Relaxed surfaces of Mg5Rh4Hg2 (I4/mmm)

Miller indices refer to the conventional cell with roughly a = 3.2 Å, c = 35.6 Å. A slab's termination, or an adsorbate's site, needn't be the most stable one. Unless it was free, the lattice is the bulk crystal's, which may come from another functional.

A (001) slab with Cl added as an adsorbate (ClHg8Mg20Rh16), relaxed in r2SCAN with the first 32 atoms held:
45
Lattice="6.3618 0 0 0 6.3618 0 0 0 29.8786" pbc="T T F"
Hg 0 0 5.67
Hg 3.181 0 5.67
Hg 0 3.181 5.67
Hg 3.181 3.181 5.67
Mg 1.59 1.59 7.741
Mg 4.771 1.59 7.741
Mg 1.59 4.771 7.741
Mg 4.771 4.771 7.741
Rh 0 0 9.159
Rh 3.181 0 9.159
Rh 0 3.181 9.159
Rh 3.181 3.181 9.159
Mg 1.59 1.59 10.698
Mg 4.771 1.59 10.698
Mg 1.59 4.771 10.698
Mg 4.771 4.771 10.698
Rh 0 0 12.205
Rh 3.181 0 12.205
Rh 0 3.181 12.205
Rh 3.181 3.181 12.205
Mg 1.59 1.59 13.689
Mg 4.771 1.59 13.689
Mg 1.59 4.771 13.689
Mg 4.771 4.771 13.689
Rh 0 0 15.174
Rh 3.181 0 15.174
Rh 0 3.181 15.174
Rh 3.181 3.181 15.174
Mg 1.59 1.59 16.68
Mg 4.771 1.59 16.68
Mg 1.59 4.771 16.68
Mg 4.771 4.771 16.68
Rh 3.18 0.013 18.209
Rh 3.18 3.168 18.209
Rh 6.361 3.191 18.231
Rh 6.361 6.352 18.231
Mg 1.593 1.59 19.626
Mg 4.765 1.59 19.627
Mg 1.614 4.771 19.613
Mg 4.745 4.771 19.613
Hg 0.005 0.101 21.604
Hg 0.005 3.08 21.604
Hg 3.179 0.004 21.746
Hg 3.179 3.177 21.746
Cl 6.299 4.771 23.668

A (001) slab with Cl added as an adsorbate (ClHg8Mg20Rh16), relaxed in r2SCAN with the first 32 atoms held:
45
Lattice="6.3618 0 0 0 6.3618 0 0 0 29.8786" pbc="T T F"
Hg 0 0 5.67
Hg 3.181 0 5.67
Hg 0 3.181 5.67
Hg 3.181 3.181 5.67
Mg 1.59 1.59 7.741
Mg 4.771 1.59 7.741
Mg 1.59 4.771 7.741
Mg 4.771 4.771 7.741
Rh 0 0 9.159
Rh 3.181 0 9.159
Rh 0 3.181 9.159
Rh 3.181 3.181 9.159
Mg 1.59 1.59 10.698
Mg 4.771 1.59 10.698
Mg 1.59 4.771 10.698
Mg 4.771 4.771 10.698
Rh 0 0 12.205
Rh 3.181 0 12.205
Rh 0 3.181 12.205
Rh 3.181 3.181 12.205
Mg 1.59 1.59 13.689
Mg 4.771 1.59 13.689
Mg 1.59 4.771 13.689
Mg 4.771 4.771 13.689
Rh 0 0 15.174
Rh 3.181 0 15.174
Rh 0 3.181 15.174
Rh 3.181 3.181 15.174
Mg 1.59 1.59 16.68
Mg 4.771 1.59 16.68
Mg 1.59 4.771 16.68
Mg 4.771 4.771 16.68
Rh 0.005 0.005 18.218
Rh 3.176 0.005 18.219
Rh 0.005 3.176 18.219
Rh 3.175 3.175 18.217
Mg 1.59 1.59 19.615
Mg 4.771 1.591 19.623
Mg 1.591 4.771 19.623
Mg 4.77 4.77 19.594
Hg 6.292 3.255 21.648
Hg 3.255 6.292 21.648
Hg 3.252 3.252 21.652
Hg 6.29 6.29 21.653
Cl 1.591 1.591 23.41
